Relaxed structures from a DFT study of these cases:
- an O vacancy with added F near the interface of amorphous SiO2 on amorphous InGaZnO4 (model 2)
- an O vacancy near the interface of amorphous SiO2 on amorphous InGaZnO4 (model 2)

They can include metastable forms and reference structures, such as a clean host or a free molecule. Learned potentials proposed many of the starting structures, and made any amorphous part.

A periodic cell (FGa20In20O149Si35Zn20, charge -1), relaxed in r2SCAN:
245
Lattice="11 0 0 0 11 0 0 0 26.7144" pbc="T T T"
In 0.003 9.041 0.099
O 3.5 9.02 0.131
O 6.993 1.538 0.168
Zn 9.035 1.165 0.255
In 8.543 5.989 0.348
O 7.332 4.081 0.453
Zn 10.703 3.53 0.653
O 6.672 6.907 0.713
O 6.839 9.533 0.774
O 9.732 10.523 0.984
Zn 5.961 0.256 1.088
Ga 2.555 10.513 1.111
Zn 2.631 7.535 1.253
O 9.672 7.748 1.255
O 3.933 6.219 1.675
O 4.247 0.015 1.776
O 9.503 2.403 1.773
Zn 2.331 2.54 1.788
O 1.429 9.168 1.8
O 1.01 4.05 2.017
O 1.619 0.828 2.145
O 9.128 5.305 2.229
In 8.433 9.249 2.291
Zn 10.555 0.736 2.473
Zn 10.655 6.639 2.538
In 7.883 3.44 2.612
In 5.675 6.665 2.619
O 3.594 3.34 2.907
O 1.481 6.848 2.947
In 2.826 5.228 3.206
O 6.589 1.951 3.293
O 7.455 7.627 3.434
Ga 4.57 10.239 3.46
O 8.948 10.836 3.533
O 6.718 5.05 3.644
Ga 1.642 8.598 3.66
O 3.543 8.731 3.676
O 6.391 10.177 3.685
In 0.049 3.643 3.847
Zn 4.816 2.381 4.007
Ga 8.445 5.961 3.961
O 0.159 1.647 4.235
Zn 1.912 0.828 4.293
Ga 7.353 0.67 4.439
O 4.415 6.237 4.433
O 3.862 0.613 4.469
O 9.107 4.067 4.459
O 10.015 6.786 4.501
O 0.918 10.022 4.622
O 1.569 4.644 5.084
Zn 6.887 8.669 5.109
Zn 10.085 0.1 5.163
Ga 5.709 5.12 5.349
Ga 3.716 7.702 5.47
O 1.801 7.784 5.548
O 4.568 3.602 5.595
O 8.632 1.347 5.652
O 5.034 9.009 5.936
Ga 2.768 3.594 6.137
O 6.671 6.723 6.104
O 8.307 9.566 6.088
O 6.178 0.948 6.198
In 0.251 6.324 6.161
O 2.356 1.772 6.277
O 7.018 4.219 6.436
In 4.29 0.078 6.503
In 9.033 3.24 6.458
Ga 1.086 9.471 6.474
O 10.977 10.959 6.943
O 4 6.662 7.046
O 9.54 5.298 7.187
Zn 7.853 0.379 7.285
Zn 6.132 2.668 7.271
Ga 7.718 5.785 7.346
O 2.693 9.873 7.259
Ga 0.891 1.467 7.428
O 10.895 3.007 7.448
Zn 5.588 7.755 7.481
O 10.871 8.303 7.455
Ga 9.05 8.826 7.565
O 2.816 4.089 7.898
O 8.029 2.255 8.145
O 1.085 6.087 8.22
Ga 2.985 5.924 8.367
O 8.183 7.412 8.376
O 4.427 0.617 8.576
Zn 0.007 4.498 8.695
O 8.382 10.124 8.774
Zn 3.347 2.482 8.869
O 5.409 3.045 9.022
O 5.424 8.74 9.048
O 1.669 1.407 9.101
O 7.178 5.245 9.097
Ga 0.673 7.803 9.239
In 3.544 9.709 9.166
O 2.591 7.748 9.569
Ga 8.596 2.699 9.818
O 4.147 5.718 9.834
Ga 8.717 6.166 9.821
Ga 5.645 4.626 9.937
O 0.521 9.565 10.033
Zn 9.861 10.565 9.985
O 9.95 1.499 10.185
O 9.483 4.378 10.178
O 10.336 7.056 10.255
In 7.067 8.944 10.263
In 5.264 1.312 10.437
Ga 0.686 1.99 10.515
O 1.036 3.807 10.843
O 3.676 2.622 10.856
O 7.357 2.159 11.117
Ga 3.686 7.085 11.121
O 3.514 10.605 11.058
O 7.89 7.12 11.192
O 6.121 10.598 11.331
O 8.769 9.739 11.511
Ga 2.742 3.919 11.647
In 1.586 10.118 11.736
O 5.877 4.727 11.781
Zn 10.578 4.685 11.909
O 5.294 7.836 11.866
O 0.899 1.092 12.097
O 2.951 5.697 12.235
In 9.669 7.943 12.243
O 2.714 8.28 12.298
In 7.699 0.411 12.388
Zn 6.901 3.373 12.684
In 4.438 9.642 12.724
In 6.685 6.411 12.763
O 10.771 6.293 12.886
Zn 1.458 7.059 13.16
O 0.311 9.059 13.318
O 2.615 3.418 13.432
O 6.197 1.794 13.489
O 10.341 3.453 13.613
O 8.065 4.725 13.555
O 8.16 7.579 13.843
O 2.44 10.521 13.803
O 8.975 0.714 13.884
In 0.971 2.102 13.87
In 3.477 5.103 14.232
O 5.566 10.432 14.239
O 5.291 6.233 14.431
Si 1.15 9.865 14.484
Si 9.174 4.081 14.572
Si 5.615 0.956 14.754
O 0.175 0.067 15.02
O 2.182 6.509 15.099
O 4.171 1.536 15.245
Si 9.54 10.969 15.16
O 8.303 3.014 15.441
Si 8.175 8.1 15.366
O 8.991 9.479 15.371
O 1.635 2.464 15.733
Si 5.311 7.244 15.726
O 4.041 8.245 15.662
O 9.859 4.989 15.763
O 6.618 8.146 15.845
O 1.454 8.934 15.769
O 6.601 1.115 16.053
Si 3.165 2.42 16.116
O 3.875 3.993 16.137
Si 2.528 7.777 16.059
O 9.2 0.768 16.518
Si 7.987 1.827 16.477
O 8.875 7.221 16.516
O 5.104 6.224 16.979
Si 9.395 5.815 17.074
Si 4.635 4.745 17.407
O 2.531 7.529 17.65
O 3.163 1.98 17.668
O 5.889 3.875 17.859
O 8.224 5.051 17.901
O 7.96 2.395 17.992
O 10.544 6.144 18.175
O 0.742 0.781 18.406
Si 7.384 3.805 18.477
O 3.593 4.833 18.619
Si 2.009 1.783 18.767
Si 2.558 7.926 19.21
O 1.359 3.182 19.262
O 9.871 9.773 19.269
O 2.983 9.456 19.502
Si 10.852 0.059 19.565
Si 10.841 6.543 19.718
O 1.108 7.536 19.795
O 2.882 1.098 19.955
O 3.624 7.035 20.022
O 7.354 3.809 20.091
Si 3.759 5.44 20.114
O 9.912 1.132 20.36
O 9.669 7.421 20.446
O 0.103 5.15 20.532
Si 2.554 10.633 20.541
Si 9.284 8.991 20.608
O 0.955 10.531 20.646
Si 1.233 3.984 20.662
O 5.227 5.2 20.669
O 2.634 4.727 21.018
O 7.69 9.054 20.971
Si 6.47 4.421 21.289
Si 9.395 0.586 21.806
O 0.964 2.872 21.802
O 9.814 9.97 21.849
O 7.772 0.539 21.915
O 3.195 10.559 21.994
O 7.354 5.527 22.062
Si 7.226 10.018 22.226
O 5.903 3.276 22.26
O 5.635 9.896 22.305
O 10.035 1.508 22.958
Si 4.408 10.649 23.036
Si 0.449 2.274 23.206
Si 8.272 5.925 23.291
O 8.825 7.422 23.296
O 4.935 1.128 23.41
O 9.539 4.96 23.407
Si 5.341 2.667 23.635
O 7.809 9.705 23.72
O 1.396 1.254 24.04
O 3.98 3.396 24.176
O 0.406 3.506 24.233
O 0.854 6.031 24.278
Si 8.851 8.651 24.381
O 3.894 9.94 24.377
Si 10.711 4.91 24.519
F 7.402 5.687 24.621
O 6.508 2.912 24.743
O 3.148 7.387 24.737
O 10.269 9.143 24.866
Si 2.012 6.403 25.365
O 5.543 8.272 25.404
Si 3.965 8.66 25.357
Si 1.242 1.295 25.679
Si 3.484 3.566 25.716
O 8.1 8.007 25.703
O 2.73 4.991 25.848
O 10.098 4.938 26.032
O 10.821 1.861 26.209
O 2.431 2.383 26.232
O 1.56 10.821 26.25
Si 6.42 3.007 26.378
Si 6.695 8.248 26.512
O 4.809 3.292 26.647
O 1.272 7.163 26.575

A periodic cell (FGa20In20O149Si35Zn20, net moment 1 μB), relaxed in r2SCAN:
245
Lattice="11 0 0 0 11 0 0 0 26.7144" pbc="T T T"
In 0.005 9.046 0.101
O 3.506 9.022 0.138
O 6.998 1.544 0.181
Zn 9.041 1.175 0.262
In 8.545 5.993 0.339
O 7.336 4.081 0.464
Zn 10.707 3.539 0.648
O 6.674 6.899 0.721
O 6.838 9.522 0.768
Zn 5.933 0.231 1.006
O 9.731 10.529 0.992
Ga 2.557 10.514 1.113
Zn 2.638 7.537 1.247
O 9.67 7.761 1.267
O 3.938 6.221 1.68
O 4.252 0.023 1.771
O 9.517 2.414 1.79
Zn 2.341 2.542 1.768
O 1.431 9.17 1.806
O 1.014 4.058 2.019
O 1.63 0.831 2.156
O 9.135 5.314 2.224
In 8.427 9.261 2.287
Zn 10.566 0.731 2.474
Zn 10.664 6.646 2.526
In 7.888 3.448 2.608
In 5.682 6.659 2.617
O 3.572 3.335 2.931
O 1.486 6.85 2.95
In 2.825 5.231 3.204
O 6.6 1.983 3.332
O 7.458 7.632 3.432
Ga 4.583 10.25 3.454
O 8.953 10.836 3.537
O 6.732 5.057 3.645
Ga 1.653 8.601 3.658
O 3.554 8.741 3.677
O 6.401 10.184 3.688
In 0.047 3.629 3.827
Zn 4.819 2.389 4.014
Ga 8.455 5.967 3.952
O 0.163 1.644 4.239
Zn 1.922 0.834 4.292
Ga 7.361 0.679 4.444
O 4.423 6.242 4.425
O 3.874 0.615 4.473
O 9.123 4.072 4.457
O 10.025 6.786 4.496
O 0.929 10.021 4.622
O 1.552 4.645 5.078
Zn 6.896 8.677 5.108
Zn 10.089 0.095 5.164
Ga 5.712 5.125 5.349
Ga 3.725 7.707 5.465
O 1.807 7.78 5.546
O 4.561 3.619 5.594
O 8.643 1.35 5.657
O 5.045 9.009 5.935
Ga 2.761 3.604 6.133
O 6.677 6.724 6.094
O 8.32 9.567 6.083
O 6.189 0.95 6.202
In 0.25 6.33 6.161
O 2.356 1.782 6.265
O 7.025 4.219 6.424
In 4.306 0.073 6.502
In 9.042 3.244 6.457
Ga 1.094 9.474 6.471
O 10.986 10.961 6.938
O 4.009 6.66 7.034
O 9.547 5.302 7.161
Zn 7.867 0.383 7.29
Zn 6.148 2.67 7.271
Ga 7.729 5.786 7.333
O 2.704 9.872 7.25
Ga 0.894 1.473 7.421
O 10.904 3.016 7.442
O 10.875 8.306 7.444
Zn 5.597 7.751 7.476
Ga 9.053 8.828 7.567
O 2.81 4.1 7.893
O 8.036 2.261 8.142
O 1.084 6.089 8.203
Ga 2.987 5.939 8.359
O 8.189 7.407 8.36
O 4.433 0.618 8.57
Zn 0.037 4.487 8.714
O 8.381 10.121 8.772
Zn 3.349 2.492 8.86
O 5.406 3.051 9.008
O 5.429 8.742 9.036
O 1.679 1.41 9.088
O 7.184 5.242 9.078
Ga 0.672 7.808 9.232
In 3.55 9.711 9.162
O 2.588 7.747 9.549
Ga 8.6 2.695 9.82
O 4.158 5.731 9.818
Ga 8.717 6.165 9.813
Ga 5.651 4.633 9.924
O 0.511 9.567 10.025
Zn 9.845 10.566 10.002
O 9.961 1.499 10.164
O 9.486 4.377 10.166
O 10.334 7.057 10.238
In 7.052 8.94 10.275
In 5.269 1.325 10.429
Ga 0.695 1.985 10.506
O 3.678 2.626 10.844
O 1.038 3.811 10.812
O 3.504 10.599 11.048
O 7.355 2.15 11.108
Ga 3.692 7.081 11.118
O 7.887 7.117 11.178
O 6.106 10.606 11.311
O 8.747 9.735 11.512
Ga 2.739 3.917 11.64
In 1.579 10.114 11.727
O 5.89 4.728 11.761
Zn 10.577 4.676 11.907
O 5.3 7.849 11.852
O 0.907 1.095 12.088
O 2.964 5.689 12.226
In 9.664 7.941 12.239
O 2.711 8.271 12.279
In 7.658 0.396 12.413
Zn 6.911 3.377 12.675
In 4.417 9.639 12.73
In 6.686 6.409 12.759
O 10.777 6.294 12.863
Zn 1.462 7.053 13.159
O 0.309 9.058 13.296
O 2.599 3.416 13.418
O 6.18 1.811 13.478
O 8.073 4.73 13.533
O 10.342 3.459 13.6
O 8.162 7.575 13.829
O 2.446 10.502 13.788
O 8.985 0.72 13.855
In 0.959 2.098 13.869
In 3.467 5.088 14.236
O 5.591 10.445 14.202
O 5.282 6.224 14.41
Si 1.147 9.857 14.471
Si 9.175 4.088 14.563
Si 5.611 0.965 14.746
O 0.176 0.067 14.995
O 2.178 6.505 15.087
Si 9.538 10.973 15.14
O 4.161 1.52 15.24
O 8.981 9.485 15.341
O 8.299 3.015 15.417
Si 8.172 8.101 15.354
O 4.036 8.242 15.631
O 1.632 2.459 15.724
Si 5.304 7.237 15.707
O 9.853 4.996 15.753
O 6.612 8.139 15.818
O 1.446 8.925 15.752
O 6.603 1.122 16.037
Si 2.527 7.774 16.049
Si 3.16 2.409 16.118
O 3.873 3.981 16.128
O 9.201 0.775 16.495
Si 7.989 1.835 16.465
O 8.877 7.229 16.504
O 5.093 6.217 16.956
Si 9.389 5.821 17.068
Si 4.631 4.74 17.401
O 2.541 7.538 17.638
O 3.156 1.973 17.668
O 5.887 3.873 17.853
O 8.213 5.059 17.887
O 7.965 2.403 17.977
O 10.537 6.145 18.171
O 0.739 0.779 18.414
Si 7.382 3.81 18.47
O 3.589 4.832 18.61
Si 2.007 1.779 18.776
Si 2.561 7.927 19.203
O 1.359 3.179 19.268
O 9.867 9.775 19.279
O 2.985 9.456 19.503
Si 10.852 0.058 19.576
Si 10.841 6.544 19.714
O 1.109 7.535 19.78
O 2.883 1.096 19.961
O 3.626 7.033 20.012
O 7.355 3.809 20.085
Si 3.76 5.439 20.107
O 9.915 1.13 20.376
O 9.671 7.42 20.45
O 0.104 5.153 20.529
Si 2.556 10.63 20.546
Si 9.286 8.989 20.616
Si 1.234 3.987 20.663
O 5.228 5.196 20.659
O 0.957 10.528 20.654
O 2.637 4.729 21.016
O 7.692 9.05 20.985
Si 6.469 4.418 21.284
Si 9.4 0.581 21.82
O 0.965 2.884 21.814
O 7.778 0.535 21.94
O 9.816 9.964 21.863
O 3.196 10.556 22.001
O 7.35 5.52 22.068
Si 7.229 10.014 22.238
O 5.9 3.278 22.262
O 5.638 9.896 22.319
O 10.044 1.502 22.974
Si 4.408 10.651 23.041
Si 0.454 2.276 23.212
Si 8.274 5.913 23.291
O 8.836 7.407 23.305
O 4.932 1.13 23.423
O 9.539 4.944 23.409
Si 5.34 2.669 23.636
O 7.805 9.688 23.736
O 1.405 1.26 24.053
O 3.981 3.399 24.187
O 0.408 3.501 24.254
O 0.849 6.031 24.287
Si 8.855 8.638 24.384
O 3.897 9.945 24.388
Si 10.709 4.906 24.52
F 7.414 5.676 24.632
O 3.141 7.389 24.748
O 6.506 2.914 24.751
O 10.267 9.138 24.88
Si 2.007 6.403 25.372
O 5.54 8.259 25.408
Si 3.964 8.661 25.358
Si 1.245 1.299 25.687
Si 3.487 3.571 25.724
O 8.106 7.984 25.711
O 2.727 4.993 25.864
O 10.095 4.943 26.038
O 10.826 1.863 26.23
O 2.433 2.387 26.254
O 1.556 10.824 26.261
Si 6.42 3.011 26.382
Si 6.695 8.233 26.508
O 1.268 7.163 26.587
O 4.811 3.297 26.661

A periodic cell (FGa20In20O149Si35Zn20, charge +1), relaxed in r2SCAN:
245
Lattice="11 0 0 0 11 0 0 0 26.7144" pbc="T T T"
In 10.997 9.061 0.109
O 6.992 1.56 0.209
O 3.498 9.037 0.154
Zn 9.035 1.194 0.277
In 8.531 6.008 0.329
O 7.324 4.093 0.482
Zn 10.698 3.559 0.646
O 6.663 6.909 0.738
O 6.827 9.528 0.775
Zn 5.909 0.229 0.973
O 9.721 10.546 1.008
Ga 2.547 10.525 1.123
Zn 2.632 7.55 1.248
O 9.655 7.784 1.284
O 3.93 6.234 1.691
O 4.245 0.039 1.778
O 9.52 2.437 1.815
Zn 2.337 2.554 1.755
O 1.418 9.184 1.82
O 1.005 4.076 2.026
O 1.629 0.845 2.174
O 9.126 5.333 2.221
In 8.41 9.281 2.288
Zn 10.565 0.735 2.48
Zn 10.662 6.662 2.514
In 7.877 3.463 2.608
In 5.678 6.66 2.621
O 3.541 3.342 2.954
O 1.478 6.861 2.956
In 2.809 5.243 3.206
O 6.594 2.015 3.363
O 7.446 7.646 3.436
Ga 4.579 10.269 3.459
O 8.941 10.845 3.547
O 6.732 5.073 3.652
Ga 1.649 8.612 3.663
O 3.549 8.758 3.685
O 6.395 10.201 3.696
In 0.026 3.623 3.81
Ga 8.453 5.982 3.946
Zn 4.806 2.406 4.027
O 0.152 1.65 4.248
Zn 1.917 0.85 4.302
O 4.417 6.258 4.42
O 3.872 0.627 4.487
Ga 7.353 0.696 4.456
O 9.122 4.086 4.456
O 10.022 6.795 4.491
O 0.924 10.03 4.628
O 1.52 4.654 5.072
Zn 6.892 8.693 5.113
Zn 10.076 0.1 5.172
Ga 5.698 5.141 5.355
Ga 3.718 7.722 5.466
O 1.797 7.784 5.548
O 4.537 3.647 5.593
O 8.639 1.367 5.664
O 5.042 9.02 5.936
Ga 2.737 3.624 6.134
O 6.667 6.735 6.088
O 8.321 9.579 6.082
O 6.186 0.961 6.209
In 0.23 6.347 6.169
O 2.337 1.804 6.257
O 7.014 4.228 6.417
In 4.31 0.075 6.51
In 9.037 3.262 6.462
Ga 1.086 9.489 6.474
O 10.981 10.975 6.938
O 4.005 6.666 7.025
O 9.534 5.321 7.13
O 2.703 9.877 7.246
Zn 7.87 0.401 7.302
Zn 6.15 2.681 7.279
Ga 7.721 5.799 7.325
Ga 0.881 1.491 7.419
O 10.9 3.04 7.442
O 10.863 8.319 7.437
Zn 5.592 7.757 7.478
Ga 9.04 8.841 7.573
O 2.789 4.122 7.891
O 8.03 2.278 8.144
O 1.069 6.099 8.191
O 8.177 7.413 8.348
Ga 2.976 5.965 8.357
O 4.424 0.629 8.569
Zn 0.073 4.479 8.754
O 8.367 10.13 8.774
Zn 3.338 2.511 8.857
O 5.389 3.067 9.002
O 5.418 8.757 9.028
O 1.674 1.426 9.079
O 7.176 5.249 9.064
Ga 0.656 7.822 9.231
In 3.538 9.723 9.166
O 2.572 7.755 9.532
Ga 8.589 2.701 9.829
O 4.155 5.754 9.806
Ga 8.704 6.171 9.809
Ga 5.642 4.648 9.918
O 0.491 9.58 10.019
Zn 9.816 10.574 10.024
O 9.957 1.508 10.148
O 9.475 4.385 10.161
O 10.316 7.069 10.225
In 7.02 8.944 10.296
In 5.256 1.345 10.432
Ga 0.69 1.986 10.503
O 3.663 2.64 10.837
O 1.024 3.824 10.781
O 3.482 10.604 11.046
O 7.338 2.152 11.105
Ga 3.686 7.085 11.121
O 7.869 7.12 11.171
O 6.079 10.622 11.299
O 8.714 9.738 11.516
Ga 2.72 3.925 11.639
O 5.887 4.739 11.747
In 1.557 10.119 11.725
O 5.293 7.869 11.843
Zn 10.558 4.674 11.912
O 0.9 1.106 12.085
O 2.961 5.692 12.221
In 9.644 7.946 12.242
O 2.696 8.272 12.264
In 7.607 0.392 12.441
Zn 6.905 3.389 12.675
In 4.384 9.645 12.742
O 10.768 6.303 12.843
In 6.673 6.414 12.762
Zn 1.451 7.057 13.164
O 0.294 9.065 13.283
O 2.563 3.425 13.409
O 6.146 1.837 13.472
O 8.065 4.744 13.519
O 10.327 3.472 13.594
O 8.976 0.732 13.836
O 8.148 7.581 13.821
O 2.433 10.495 13.78
In 0.932 2.102 13.876
In 3.442 5.083 14.246
O 5.596 10.469 14.174
O 5.258 6.226 14.396
Si 1.129 9.86 14.465
Si 9.159 4.103 14.562
Si 5.589 0.984 14.745
O 0.159 0.075 14.978
O 2.158 6.512 15.079
Si 9.518 10.985 15.127
O 4.135 1.518 15.241
Si 8.154 8.111 15.348
O 8.957 9.498 15.32
O 8.28 3.027 15.404
O 4.015 8.248 15.608
O 1.614 2.466 15.723
O 9.834 5.013 15.749
Si 5.282 7.24 15.695
O 1.421 8.926 15.743
O 6.59 8.144 15.798
O 6.587 1.139 16.027
Si 2.509 7.781 16.046
Si 3.138 2.408 16.128
O 3.853 3.981 16.129
O 9.185 0.79 16.48
Si 7.974 1.851 16.461
O 8.861 7.244 16.498
O 5.066 6.221 16.941
Si 9.37 5.836 17.07
Si 4.613 4.745 17.402
O 2.531 7.552 17.633
O 3.132 1.974 17.675
O 5.871 3.881 17.848
O 8.191 5.073 17.881
O 7.954 2.419 17.971
O 10.514 6.159 18.173
O 0.718 0.787 18.43
Si 7.366 3.822 18.47
O 3.575 4.84 18.613
Si 1.988 1.784 18.791
Si 2.548 7.938 19.202
O 1.344 3.185 19.282
O 9.847 9.787 19.297
O 2.968 9.466 19.505
Si 10.836 0.066 19.595
Si 10.824 6.555 19.718
O 1.095 7.543 19.774
O 2.867 1.103 19.975
O 3.615 7.043 20.007
O 7.337 3.82 20.085
Si 3.745 5.45 20.11
O 9.902 1.138 20.4
O 0.087 5.163 20.533
O 9.659 7.429 20.463
Si 9.271 8.996 20.634
Si 2.54 10.633 20.554
Si 1.219 4.001 20.672
O 5.212 5.204 20.668
O 0.942 10.533 20.669
O 2.622 4.744 21.021
O 7.678 9.056 21.009
Si 6.455 4.428 21.287
Si 9.39 0.586 21.844
O 0.951 2.906 21.834
O 9.803 9.968 21.886
O 7.768 0.541 21.974
O 3.182 10.555 22.011
O 7.338 5.528 22.076
O 5.893 3.291 22.277
O 5.626 9.905 22.346
Si 7.217 10.02 22.26
O 10.039 1.506 22.998
Si 4.391 10.662 23.05
Si 0.444 2.288 23.225
Si 8.268 5.914 23.295
O 8.835 7.406 23.321
O 4.907 1.145 23.433
O 9.532 4.943 23.415
Si 5.327 2.68 23.644
O 7.787 9.685 23.762
O 1.399 1.275 24.072
O 3.972 3.415 24.206
O 0.398 3.505 24.282
O 0.836 6.041 24.303
Si 8.846 8.638 24.394
O 3.884 9.965 24.409
Si 10.698 4.913 24.526
F 7.419 5.674 24.647
O 6.49 2.916 24.769
O 3.124 7.403 24.77
O 10.253 9.145 24.901
Si 1.991 6.413 25.386
O 5.525 8.267 25.422
Si 3.95 8.676 25.368
Si 1.234 1.312 25.7
Si 3.477 3.587 25.738
O 8.099 7.975 25.727
O 2.712 5.005 25.889
O 10.081 4.958 26.049
O 10.817 1.875 26.257
O 2.423 2.4 26.281
O 1.54 10.836 26.28
Si 6.406 3.023 26.395
Si 6.684 8.237 26.513
O 1.251 7.172 26.606
O 4.798 3.308 26.684

A periodic cell (FGa20In20O149Si35Zn20, charge +1), relaxed in HSE06:
245
Lattice="11 0 0 0 11 0 0 0 26.7144" pbc="T T T"
In 0.009 9.047 0.104
O 3.503 9.036 0.125
O 6.979 1.539 0.196
Zn 9.039 1.171 0.252
In 8.541 5.993 0.336
O 7.328 4.07 0.483
Zn 10.688 3.545 0.657
O 6.684 6.889 0.736
O 6.849 9.496 0.764
Zn 5.899 0.18 0.918
O 9.736 10.527 0.994
Ga 2.552 10.527 1.116
Zn 2.658 7.552 1.233
O 9.673 7.772 1.279
O 3.959 6.248 1.715
O 4.257 0.008 1.772
O 9.496 2.408 1.785
Zn 2.333 2.569 1.759
O 1.437 9.178 1.809
O 0.985 4.067 2.045
O 1.649 0.846 2.17
O 9.133 5.322 2.212
In 8.436 9.265 2.272
Zn 10.57 0.74 2.465
Zn 10.688 6.644 2.505
In 7.897 3.448 2.609
In 5.71 6.645 2.624
O 3.53 3.355 2.97
O 1.505 6.862 2.952
In 2.841 5.261 3.218
O 6.612 2.03 3.389
O 7.465 7.64 3.428
Ga 4.586 10.276 3.464
O 8.945 10.821 3.533
O 6.759 5.072 3.655
Ga 1.674 8.613 3.658
O 3.563 8.766 3.7
O 6.396 10.2 3.711
In 0.068 3.624 3.85
Ga 8.476 5.969 3.931
Zn 4.81 2.411 4.031
O 0.156 1.647 4.225
Zn 1.924 0.843 4.308
Ga 7.365 0.685 4.444
O 9.149 4.069 4.438
O 4.443 6.263 4.424
O 3.886 0.623 4.504
O 10.044 6.767 4.481
O 0.942 10.021 4.624
O 1.543 4.666 5.076
Zn 6.908 8.691 5.112
Zn 10.088 0.094 5.161
Ga 5.725 5.141 5.355
Ga 3.733 7.722 5.47
O 1.812 7.789 5.545
O 4.555 3.665 5.59
O 8.641 1.349 5.653
O 5.059 9.011 5.947
Ga 2.762 3.638 6.138
O 6.676 6.718 6.101
O 8.337 9.566 6.088
O 6.194 0.954 6.227
O 2.331 1.832 6.243
In 0.251 6.37 6.16
In 9.028 3.242 6.436
O 7.04 4.219 6.416
In 4.341 0.055 6.521
Ga 1.112 9.497 6.474
O 0.014 10.983 6.922
O 3.995 6.681 7.035
O 9.554 5.311 7.107
Zn 7.881 0.387 7.298
Zn 6.17 2.678 7.29
Ga 7.743 5.787 7.326
O 2.726 9.879 7.255
Ga 0.891 1.507 7.411
O 10.882 3.032 7.405
O 10.884 8.331 7.437
Zn 5.592 7.744 7.488
Ga 9.057 8.833 7.577
O 2.814 4.134 7.889
O 8.048 2.272 8.143
O 1.066 6.101 8.178
O 8.206 7.395 8.332
Ga 2.973 5.971 8.366
O 4.426 0.624 8.578
Zn 10.975 4.519 8.664
O 8.381 10.114 8.776
Zn 3.334 2.53 8.879
O 5.403 3.071 9.011
O 5.436 8.759 9.035
O 1.663 1.466 9.077
O 7.174 5.265 9.062
Ga 0.656 7.825 9.238
In 3.559 9.709 9.171
O 2.567 7.749 9.536
Ga 8.6 2.695 9.829
O 4.159 5.761 9.812
Ga 8.693 6.187 9.818
Ga 5.645 4.657 9.92
O 0.489 9.575 10.039
Zn 9.816 10.572 10.037
O 9.477 4.39 10.138
O 9.962 1.507 10.166
O 10.305 7.082 10.221
In 7.023 8.965 10.302
In 5.275 1.354 10.414
Ga 0.691 1.987 10.522
O 3.698 2.645 10.853
O 1.036 3.796 10.858
O 3.471 10.565 11.046
O 7.35 2.152 11.107
Ga 3.677 7.07 11.14
O 7.856 7.138 11.173
O 6.082 10.64 11.283
O 8.701 9.737 11.523
Ga 2.73 3.898 11.678
O 5.92 4.751 11.743
In 1.556 10.106 11.735
Zn 10.569 4.669 11.918
O 5.276 7.864 11.863
O 0.914 1.095 12.098
O 2.978 5.669 12.241
In 9.631 7.948 12.246
O 2.683 8.254 12.269
In 7.597 0.395 12.441
Zn 6.905 3.388 12.682
In 4.367 9.631 12.739
O 10.755 6.312 12.825
In 6.665 6.422 12.766
Zn 1.435 7.055 13.184
O 0.292 9.052 13.287
O 2.589 3.416 13.448
O 6.159 1.824 13.479
O 10.329 3.45 13.604
O 8.064 4.72 13.557
O 8.138 7.571 13.824
O 2.426 10.474 13.781
O 8.938 0.662 13.863
In 0.943 2.103 13.88
O 5.569 10.464 14.156
In 3.444 5.088 14.265
O 5.259 6.22 14.405
Si 1.122 9.848 14.468
Si 9.164 4.07 14.579
Si 5.589 0.969 14.741
O 0.149 0.056 14.978
O 2.161 6.511 15.085
Si 9.514 10.936 15.146
O 4.147 1.52 15.245
O 8.306 2.982 15.423
Si 8.152 8.076 15.359
O 8.995 9.437 15.354
O 4.019 8.236 15.618
O 1.623 2.432 15.726
Si 5.285 7.231 15.704
O 1.426 8.918 15.744
O 9.85 4.973 15.763
O 6.588 8.139 15.801
O 6.589 1.102 16.02
Si 3.146 2.401 16.129
O 3.848 3.977 16.138
Si 2.513 7.778 16.05
O 9.174 0.734 16.497
Si 7.973 1.803 16.465
O 8.82 7.176 16.5
O 5.069 6.211 16.944
Si 9.381 5.794 17.079
Si 4.626 4.733 17.402
O 2.535 7.545 17.634
O 3.146 1.97 17.675
O 5.894 3.873 17.814
O 8.237 5.01 17.912
O 7.936 2.365 17.975
O 10.526 6.16 18.164
O 0.741 0.783 18.432
Si 7.371 3.777 18.466
O 3.609 4.822 18.628
Si 2.01 1.776 18.794
Si 2.562 7.927 19.2
O 1.369 3.173 19.293
O 9.872 9.785 19.286
O 2.984 9.453 19.499
Si 10.859 0.06 19.591
Si 10.839 6.549 19.707
O 1.115 7.527 19.772
O 2.892 1.087 19.968
O 3.633 7.036 20
O 7.308 3.77 20.075
Si 3.761 5.445 20.118
O 9.925 1.131 20.392
O 9.681 7.431 20.447
O 0.098 5.156 20.517
Si 2.562 10.621 20.546
Si 9.293 8.995 20.616
Si 1.231 4.002 20.671
O 5.217 5.202 20.696
O 0.964 10.526 20.663
O 2.627 4.751 21.021
O 7.702 9.056 20.987
Si 6.463 4.41 21.28
Si 9.413 0.578 21.831
O 0.959 2.92 21.841
O 9.821 9.963 21.869
O 7.794 0.533 21.964
O 7.383 5.508 22.023
O 3.209 10.539 21.998
Si 7.247 10.012 22.243
O 5.913 3.288 22.286
O 5.657 9.903 22.324
O 10.058 1.495 22.985
Si 4.421 10.652 23.03
Si 0.45 2.291 23.224
Si 8.268 5.905 23.269
O 8.839 7.394 23.303
O 4.925 1.135 23.419
O 9.528 4.941 23.428
Si 5.341 2.667 23.642
O 7.81 9.671 23.745
O 1.409 1.287 24.07
O 3.985 3.398 24.199
O 0.383 3.499 24.286
O 0.84 6.027 24.304
Si 8.854 8.615 24.382
O 3.925 9.948 24.386
Si 10.696 4.91 24.532
F 7.376 5.671 24.584
O 3.13 7.4 24.741
O 6.496 2.898 24.77
O 10.255 9.111 24.906
Si 3.961 8.664 25.348
Si 2.006 6.41 25.368
O 5.53 8.238 25.427
Si 1.248 1.322 25.696
Si 3.492 3.586 25.725
O 8.102 7.945 25.708
O 2.742 5.011 25.866
O 10.082 4.96 26.052
O 10.832 1.871 26.255
O 2.429 2.415 26.275
O 1.56 10.85 26.273
Si 6.41 3.007 26.393
Si 6.697 8.207 26.503
O 1.279 7.169 26.591
O 4.806 3.307 26.675
